Relaxed surfaces of Hg5SeS4 (P3m1)

Miller indices refer to the conventional cell with roughly a = 4.3 Å, c = 35.0 Å. A slab's termination, or an adsorbate's site, needn't be the most stable one. Unless it was free, the lattice is the bulk crystal's, which may come from another functional.

A (11-20) slab (40 Hg, 32 S and 8 Se atoms), relaxed in RPBE with the first 40 atoms held:
80
Lattice="7.5106 0 0 0 35.4536 0 0 0 20.6443" pbc="T T F"
Hg 3.755 -0.003 9.238
S 6.259 0.84 9.238
Hg 6.259 3.484 9.238
S 3.755 4.328 9.238
Hg 3.755 6.971 9.238
S 6.259 7.817 9.238
Hg 6.259 10.459 9.238
S 3.755 11.306 9.238
Hg 3.755 13.946 9.238
S 6.259 14.798 9.238
Hg 6.259 17.425 9.238
Se 3.755 18.455 9.238
Hg 3.755 21.206 9.238
S 6.259 22.058 9.238
Hg 6.259 24.689 9.238
Se 3.755 25.716 9.238
Hg 3.755 28.473 9.238
S 6.259 29.315 9.238
Hg 6.259 31.963 9.238
S 3.755 32.805 9.238
Hg 0 -0.003 11.406
S 2.504 0.84 11.406
Hg 2.504 3.484 11.406
S 0 4.328 11.406
Hg 0 6.971 11.406
S 2.504 7.817 11.406
Hg 2.504 10.459 11.406
S 0 11.306 11.406
Hg 0 13.946 11.406
S 2.504 14.798 11.406
Hg 2.504 17.425 11.406
Se 0 18.455 11.406
Hg 0 21.206 11.406
S 2.504 22.058 11.406
Hg 2.504 24.689 11.406
Se 0 25.716 11.406
Hg 0 28.473 11.406
S 2.504 29.315 11.406
Hg 2.504 31.963 11.406
S 0 32.805 11.406
Se 7.296 18.426 6.86
Se 7.307 25.66 6.857
S 2.622 0.847 7.033
S 7.391 4.336 7.033
S 2.622 7.828 7.034
S 7.392 11.329 7.039
S 2.619 14.851 7.046
S 7.4 32.803 7.036
S 2.578 22.06 7.06
S 2.578 29.275 7.05
Hg 2.017 17.244 7.496
Hg 0.434 20.859 7.535
Hg 2.021 24.462 7.514
Hg 0.411 28.094 7.549
Hg 2.035 3.204 7.569
Hg 0.468 6.694 7.569
Hg 2.031 10.185 7.568
Hg 0.491 13.684 7.56
Hg 2.032 31.641 7.582
Hg 0.471 35.161 7.571
Hg 5.79 3.204 13.075
Hg 4.224 6.694 13.075
Hg 5.786 10.185 13.077
Hg 4.247 13.684 13.085
Hg 5.773 17.244 13.148
Hg 4.189 20.859 13.109
Hg 5.776 24.462 13.13
Hg 4.167 28.094 13.095
Hg 5.787 31.641 13.062
Hg 4.226 35.161 13.073
S 6.377 0.847 13.611
S 3.636 4.336 13.611
S 6.378 7.828 13.61
S 3.636 11.329 13.605
S 6.375 14.851 13.599
S 6.333 22.06 13.584
S 6.333 29.275 13.594
S 3.645 32.803 13.608
Se 3.541 18.426 13.785
Se 3.552 25.66 13.787

A (11-20) slab (40 Hg, 32 S and 8 Se atoms), relaxed in RPBE with the first 40 atoms held:
80
Lattice="7.5106 0 0 0 35.4536 0 0 0 20.6443" pbc="T T F"
Se 7.296 18.426 5.61
Se 7.307 25.66 5.607
S 2.622 0.847 5.783
S 7.391 4.336 5.783
S 2.622 7.828 5.784
S 7.392 11.329 5.789
S 2.619 14.851 5.796
S 2.578 22.06 5.81
S 2.578 29.275 5.8
S 7.4 32.803 5.786
Hg 2.017 17.244 6.246
Hg 2.035 3.204 6.319
Hg 0.468 6.694 6.319
Hg 2.031 10.185 6.318
Hg 0.491 13.684 6.31
Hg 0.434 20.859 6.285
Hg 2.021 24.462 6.264
Hg 0.411 28.094 6.299
Hg 2.032 31.641 6.332
Hg 0.471 35.161 6.321
Hg 3.755 -0.003 7.988
S 6.259 0.84 7.988
Hg 6.259 3.484 7.988
S 3.755 4.328 7.988
Hg 3.755 6.971 7.988
S 6.259 7.817 7.988
Hg 6.259 10.459 7.988
S 3.755 11.306 7.988
Hg 3.755 13.946 7.988
S 6.259 14.798 7.988
Hg 6.259 17.425 7.988
Se 3.755 18.455 7.988
Hg 3.755 21.206 7.988
S 6.259 22.058 7.988
Hg 6.259 24.689 7.988
Se 3.755 25.716 7.988
Hg 3.755 28.473 7.988
S 6.259 29.315 7.988
Hg 6.259 31.963 7.988
S 3.755 32.805 7.988
S 7.495 11.375 10.15
Hg 0.014 0.037 10.207
S 2.531 0.862 10.165
Hg 2.492 3.551 10.216
S 7.483 4.361 10.162
Hg 0.006 7.046 10.225
S 2.528 7.854 10.161
Hg 2.494 10.534 10.233
Hg 0.008 14.082 10.247
S 2.531 14.888 10.16
Se 7.469 18.514 10.197
Hg 7.509 21.36 10.232
S 2.541 22.101 10.189
Se 7.454 25.704 10.23
Hg 0.002 28.519 10.195
S 2.534 29.302 10.185
Hg 2.483 32.005 10.203
S 7.47 32.804 10.179
Hg 2.533 17.588 10.312
Hg 2.542 24.817 10.293
Hg 5.805 3.235 11.832
Hg 4.209 6.743 11.835
Hg 5.837 10.257 11.812
Hg 4.171 13.744 11.822
Hg 4.217 35.186 11.832
Hg 5.826 17.285 11.945
Hg 4.134 20.906 11.883
Hg 4.167 28.13 11.886
Hg 5.774 31.648 11.853
Hg 5.77 24.472 11.985
S 6.369 0.867 12.39
S 3.65 4.37 12.394
S 6.362 7.875 12.397
S 3.665 11.36 12.396
S 6.335 14.867 12.415
S 6.318 22.069 12.418
S 6.348 29.289 12.39
S 3.639 32.822 12.39
Se 3.587 18.464 12.654
Se 3.559 25.704 12.654

A (11-20) slab with O added as an adsorbate (40 Hg, 1 O, 32 S and 8 Se atoms), relaxed in RPBE with the first 40 atoms held:
81
Lattice="7.5106 0 0 0 35.4536 0 0 0 20.6443" pbc="T T F"
Se 7.296 18.426 5.61
Se 7.307 25.66 5.607
S 2.622 0.847 5.783
S 7.391 4.336 5.783
S 2.622 7.828 5.784
S 7.392 11.329 5.789
S 2.619 14.851 5.796
S 2.578 22.06 5.81
S 2.578 29.275 5.8
S 7.4 32.803 5.786
Hg 2.017 17.244 6.246
Hg 2.035 3.204 6.319
Hg 0.468 6.694 6.319
Hg 2.031 10.185 6.318
Hg 0.491 13.684 6.31
Hg 0.434 20.859 6.285
Hg 2.021 24.462 6.264
Hg 0.411 28.094 6.299
Hg 2.032 31.641 6.332
Hg 0.471 35.161 6.321
Hg 3.755 -0.003 7.988
S 6.259 0.84 7.988
Hg 6.259 3.484 7.988
S 3.755 4.328 7.988
Hg 3.755 6.971 7.988
S 6.259 7.817 7.988
Hg 6.259 10.459 7.988
S 3.755 11.306 7.988
Hg 3.755 13.946 7.988
S 6.259 14.798 7.988
Hg 6.259 17.425 7.988
Se 3.755 18.455 7.988
Hg 3.755 21.206 7.988
S 6.259 22.058 7.988
Hg 6.259 24.689 7.988
Se 3.755 25.716 7.988
Hg 3.755 28.473 7.988
S 6.259 29.315 7.988
Hg 6.259 31.963 7.988
S 3.755 32.805 7.988
Hg 0.008 0.041 10.209
S 2.529 0.862 10.165
Hg 2.495 3.548 10.215
S 7.482 4.356 10.165
Hg 0.004 7.038 10.223
S 2.527 7.847 10.162
Hg 2.495 10.526 10.228
S 7.494 11.364 10.151
Hg 0.009 14.07 10.235
S 2.535 14.868 10.161
Se 7.47 18.484 10.215
Hg 0.107 21.313 10.158
S 2.616 22.133 10.204
Se 7.468 25.716 10.227
Hg 0.004 28.525 10.199
S 2.533 29.317 10.181
Hg 2.487 32.014 10.205
S 7.473 32.81 10.177
Hg 2.544 17.569 10.318
Hg 2.57 24.868 10.32
Hg 5.805 3.238 11.841
Hg 4.206 6.74 11.842
Hg 5.836 10.242 11.814
Hg 4.179 13.721 11.82
Hg 4.211 35.194 11.836
Hg 4.149 28.183 11.915
Hg 5.784 31.67 11.855
Hg 5.824 17.261 11.98
Hg 4.08 20.843 11.967
Hg 5.795 24.633 12.095
S 6.368 0.867 12.396
S 3.647 4.367 12.399
S 6.365 7.864 12.401
S 3.662 11.342 12.397
S 6.346 14.836 12.414
S 6.354 22.082 12.394
S 6.349 29.306 12.395
S 3.639 32.828 12.396
Se 3.567 18.375 12.701
Se 3.508 25.773 12.708
O 7.048 21.705 13.689

A (11-20) slab with CO added as an adsorbate (1 C, 40 Hg, 1 O, 32 S and 8 Se atoms), relaxed in RPBE with the first 40 atoms held:
82
Lattice="7.5106 0 0 0 35.4536 0 0 0 20.6443" pbc="T T F"
Se 7.296 18.426 5.61
Se 7.307 25.66 5.607
S 2.622 0.847 5.783
S 7.391 4.336 5.783
S 2.622 7.828 5.784
S 7.392 11.329 5.789
S 2.619 14.851 5.796
S 2.578 22.06 5.81
S 2.578 29.275 5.8
S 7.4 32.803 5.786
Hg 2.017 17.244 6.246
Hg 2.035 3.204 6.319
Hg 0.468 6.694 6.319
Hg 2.031 10.185 6.318
Hg 0.491 13.684 6.31
Hg 0.434 20.859 6.285
Hg 2.021 24.462 6.264
Hg 0.411 28.094 6.299
Hg 2.032 31.641 6.332
Hg 0.471 35.161 6.321
Hg 3.755 -0.003 7.988
S 6.259 0.84 7.988
Hg 6.259 3.484 7.988
S 3.755 4.328 7.988
Hg 3.755 6.971 7.988
S 6.259 7.817 7.988
Hg 6.259 10.459 7.988
S 3.755 11.306 7.988
Hg 3.755 13.946 7.988
S 6.259 14.798 7.988
Hg 6.259 17.425 7.988
Se 3.755 18.455 7.988
Hg 3.755 21.206 7.988
S 6.259 22.058 7.988
Hg 6.259 24.689 7.988
Se 3.755 25.716 7.988
Hg 3.755 28.473 7.988
S 6.259 29.315 7.988
Hg 6.259 31.963 7.988
S 3.755 32.805 7.988
Hg 0.008 0.034 10.207
S 2.529 0.86 10.167
Hg 2.491 3.546 10.213
S 7.48 4.356 10.166
Hg 0.012 7.033 10.22
S 2.53 7.855 10.163
Hg 2.49 10.536 10.23
S 7.493 11.378 10.151
Hg 0.01 14.087 10.245
S 2.534 14.886 10.164
Se 7.464 18.508 10.203
Hg 0.004 21.353 10.227
S 2.545 22.098 10.193
Se 7.451 25.699 10.235
Hg 0.004 28.511 10.193
S 2.537 29.298 10.189
Hg 2.484 31.998 10.202
S 7.471 32.803 10.181
Hg 2.53 17.587 10.309
Hg 2.538 24.813 10.29
Hg 4.216 6.738 11.836
Hg 5.833 10.255 11.81
Hg 4.179 13.741 11.824
Hg 4.214 35.185 11.831
Hg 5.808 3.231 11.853
Hg 4.144 20.901 11.887
Hg 4.175 28.127 11.892
Hg 5.773 31.65 11.854
Hg 5.818 17.279 11.955
Hg 5.766 24.463 11.995
S 6.369 0.86 12.396
S 3.649 4.37 12.394
S 6.365 7.877 12.393
S 3.663 11.36 12.396
S 6.341 14.863 12.42
S 6.325 22.062 12.422
S 6.351 29.29 12.391
S 3.638 32.821 12.392
Se 3.583 18.463 12.657
Se 3.559 25.702 12.656
C 0.168 4.609 15.104
O 0.69 5.014 16.032

A (11-21) slab (50 Hg, 40 S and 10 Se atoms), relaxed in r2SCAN+rVV10 with the first 37 atoms held:
100
Lattice="7.2781 0 0 3.639 34.4266 0 0 0 24.4687" pbc="T T F"
Hg 2.426 16.586 10.403
Se 7.278 17.604 10.465
Hg 7.278 20.262 10.628
S 2.426 21.079 10.678
Hg 9.704 23.62 10.833
Se 7.278 24.637 10.895
Hg 7.278 27.301 11.058
S 9.704 28.11 11.107
Hg 9.704 30.674 11.264
S 7.278 31.483 11.314
S 6.065 0.428 11.52
Hg 7.278 34.045 11.47
Hg 6.065 2.989 11.676
S 3.639 3.799 11.726
Hg 3.639 6.36 11.882
S 6.065 7.171 11.932
Hg 6.065 9.731 12.089
S 3.639 10.544 12.138
Hg 3.639 13.103 12.295
S 6.065 13.918 12.345
Hg 6.065 16.458 12.5
Se 3.639 17.476 12.562
Hg 3.639 20.134 12.725
S 6.065 20.951 12.775
Hg 6.065 23.492 12.93
Se 3.639 24.509 12.992
Hg 3.639 27.172 13.155
S 6.065 27.982 13.205
Hg 6.065 30.546 13.361
S 3.639 31.355 13.411
S 2.426 0.299 13.617
Hg 3.639 33.917 13.567
Hg 2.426 2.861 13.773
S 7.278 3.671 13.823
Hg 7.278 6.232 13.98
S 2.426 7.043 14.029
Hg 2.426 9.603 14.186
S 7.282 31.31 6.94
S 5.955 0.247 7.213
Hg 4.785 2.237 7.517
S 3.267 4.047 7.508
S 6.463 7.457 7.735
Hg 4.768 5.833 7.8
S 3.283 10.854 8.026
Hg 9.38 31.391 7.979
Hg 6.826 33.383 7.985
Hg 5.068 9.329 8.137
Se 3.389 17.701 8.136
S 6.414 14.262 8.211
Hg 4.556 12.826 8.428
S 6.167 21.214 8.542
Se 3.388 24.649 8.535
Hg 5.517 16.476 8.764
S 6.161 27.911 8.793
Hg 4.092 19.994 9.006
Hg 5.584 23.512 9.21
Hg 7.233 0.165 9.312
S 2.45 0.697 9.407
S 3.932 31.728 9.393
S 6.973 3.933 9.471
Hg 3.965 26.952 9.47
Hg 6.104 30.202 9.473
S 2.627 7.27 9.732
Hg 2.054 3.62 9.883
Hg 7.561 6.506 10.033
S 7.09 10.66 9.951
S 2.615 14.045 10.178
Hg 2.111 9.769 10.251
Hg 7.55 13.177 10.358
S 7.29 10.511 14.186
Hg 7.331 13.182 14.434
S 2.525 13.815 14.477
Hg 2.493 16.398 14.724
Se 7.255 17.292 14.724
S 2.408 20.915 14.836
Hg 7.294 19.98 14.854
Hg 9.313 30.061 14.932
Se 7.194 24.492 15.148
Hg 9.669 23.581 15.169
Hg 7.853 33.48 15.156
S 9.686 27.684 15.33
Hg 5.517 2.513 15.351
S 7.182 31.199 15.545
Hg 4.155 5.926 15.55
Hg 5.667 9.311 15.668
Hg 7.279 27.385 15.709
S 6.253 0.229 15.771
S 3.446 3.603 15.977
Hg 4.182 12.545 16.022
S 6.251 6.952 16.195
Hg 5.544 16.077 16.327
Hg 3.934 19.602 16.33
S 3.504 10.227 16.409
Hg 5.795 22.874 16.577
S 6.222 13.713 16.651
Se 3.387 17.188 17.091
S 6.134 20.499 17.055
S 5.564 28.176 17.165
Hg 4.443 26.144 17.251
Se 3.518 23.873 17.541

A (01-15) slab (40 Hg, 32 S and 8 Se atoms), relaxed in r2SCAN+rVV10 with the first 30 atoms held:
80
Lattice="4.202 0 0 -2.101 38.8825 0 0 0 26.6674" pbc="T T F"
S 0 27.387 10.978
S 2.101 35.061 11.033
S 2.101 3.852 11.087
S 0 11.529 11.14
S 2.101 19.458 11.059
Se 2.101 23.744 11.535
S 0 31.508 11.541
S 0 0.299 11.596
S 2.101 7.974 11.65
Se 0 15.814 11.616
Hg 2.101 0.149 13.048
Hg 2.101 31.359 12.993
Hg 0 7.821 13.103
Hg 0 23.411 13.084
Hg 2.101 15.48 13.165
Hg 0 27.805 13.502
Hg 2.101 4.269 13.611
Hg 2.101 19.87 13.586
Hg 2.101 35.48 13.556
Hg 0 11.942 13.666
S 2.101 29.089 14.194
S 0 36.763 14.249
S 0 5.555 14.303
S 0 21.161 14.275
S 2.101 13.231 14.356
S 2.101 2.002 14.812
Se 2.101 17.516 14.832
Se 0 25.447 14.751
S 2.101 33.211 14.757
S 0 9.677 14.866
S 2.101 25.622 7.713
S 0 33.514 7.748
S 0 2.344 7.809
S 0 17.739 7.8
S 2.101 10.029 7.869
Hg 0 24.229 7.884
Hg 2.101 32.149 7.899
Hg 2.101 0.975 7.96
Hg 0 8.659 8.018
Hg 2.101 16.342 7.97
Se 0 21.68 8.142
Se 2.101 13.799 8.217
S 2.101 29.711 8.289
S 0 37.423 8.337
S 0 6.226 8.387
Hg 0 29.672 9.613
Hg 2.101 6.089 9.701
Hg 2.101 21.757 9.698
Hg 2.101 37.315 9.653
Hg 0 13.791 9.774
Hg 2.101 26.232 10.093
Hg 0 18.275 10.203
Hg 0 33.833 10.209
Hg 0 2.606 10.278
Hg 2.101 10.268 10.343
Hg 0 33.544 16.132
Hg 0 2.336 16.19
Hg 2.101 10.025 16.244
Hg 2.101 25.816 16.292
Hg 0 17.904 16.374
Hg 2.101 30.192 16.4
Hg 0 37.914 16.439
Hg 0 6.715 16.489
Hg 2.101 14.463 16.514
Hg 0 22.337 16.452
S 0 30.638 17.716
S 2.101 7.136 17.809
S 0 14.871 17.829
S 2.101 22.781 17.762
S 2.101 38.324 17.763
Hg 2.101 4.661 18.225
Hg 0 12.396 18.247
Hg 2.101 35.851 18.175
Hg 0 28.223 18.31
Hg 2.101 20.365 18.358
S 0 34.504 18.404
S 0 3.316 18.455
S 2.101 11.051 18.487
Se 2.101 26.72 18.697
Se 0 18.864 18.757

A (10-15) slab (40 Hg, 32 S and 8 Se atoms), relaxed in r2SCAN+rVV10 with the first 30 atoms held:
80
Lattice="4.202 0 0 2.101 38.8825 0 0 0 26.6058" pbc="T T F"
S 4.202 10.393 11.74
S 2.101 2.717 11.793
S 2.101 18.323 11.822
S 2.101 33.925 11.848
S 4.202 26.251 11.902
S 4.202 6.271 12.303
Se 2.101 14.111 12.336
Se 4.202 22.041 12.418
S 2.101 29.805 12.411
S 4.202 37.478 12.356
Hg 4.202 12.642 12.931
Hg 2.101 4.983 12.993
Hg 2.101 20.573 13.013
Hg 2.101 36.193 13.049
Hg 4.202 28.521 13.104
Hg 4.202 8.536 13.502
Hg 2.101 0.863 13.557
Hg 2.101 16.464 13.582
Hg 2.101 32.074 13.612
Hg 4.202 24.399 13.666
S 4.202 1.014 15.009
S 2.101 8.69 14.956
S 4.202 16.62 15.038
S 2.101 24.548 15.118
S 4.202 32.222 15.064
S 2.101 4.568 15.519
Se 4.202 12.408 15.552
Se 2.101 20.338 15.634
S 4.202 28.102 15.627
S 2.101 35.775 15.572
S 2.101 11.831 8.147
S 4.202 4.044 8.155
S 4.202 19.715 8.221
S 4.202 35.225 8.202
Hg 4.202 13.207 8.346
S 2.101 27.53 8.259
Hg 2.101 5.388 8.386
Hg 2.101 21.092 8.418
Hg 2.101 36.57 8.433
Hg 4.202 28.877 8.489
Se 4.202 15.807 8.566
Se 2.101 23.69 8.629
S 4.202 0.164 8.845
S 2.101 7.866 8.803
S 4.202 31.353 8.892
Hg 4.202 7.439 10.119
Hg 2.101 15.289 10.061
Hg 4.202 23.189 10.131
Hg 2.101 30.944 10.216
Hg 4.202 38.627 10.166
Hg 4.202 3.048 10.414
Hg 2.101 10.768 10.356
Hg 4.202 18.665 10.44
Hg 2.101 26.55 10.528
Hg 4.202 34.251 10.47
Hg 4.202 3.309 16.324
Hg 2.101 10.944 16.337
Hg 4.202 18.89 16.427
Hg 2.101 26.866 16.441
Hg 4.202 34.528 16.38
Hg 2.101 6.804 16.883
Hg 4.202 14.758 16.943
Hg 2.101 22.695 17.043
Hg 4.202 30.351 17.006
Hg 2.101 38.013 16.958
S 4.202 6.888 18.215
S 2.101 14.785 18.282
S 2.101 30.468 18.323
S 4.202 38.147 18.271
S 4.202 22.765 18.367
Hg 2.101 1.697 18.643
Hg 4.202 9.28 18.693
Hg 2.101 32.902 18.698
S 4.202 3.068 18.795
Hg 2.101 17.18 18.778
Hg 4.202 25.202 18.753
S 4.202 34.271 18.85
Se 2.101 10.818 18.933
S 2.101 26.567 18.907
Se 4.202 18.713 19.02
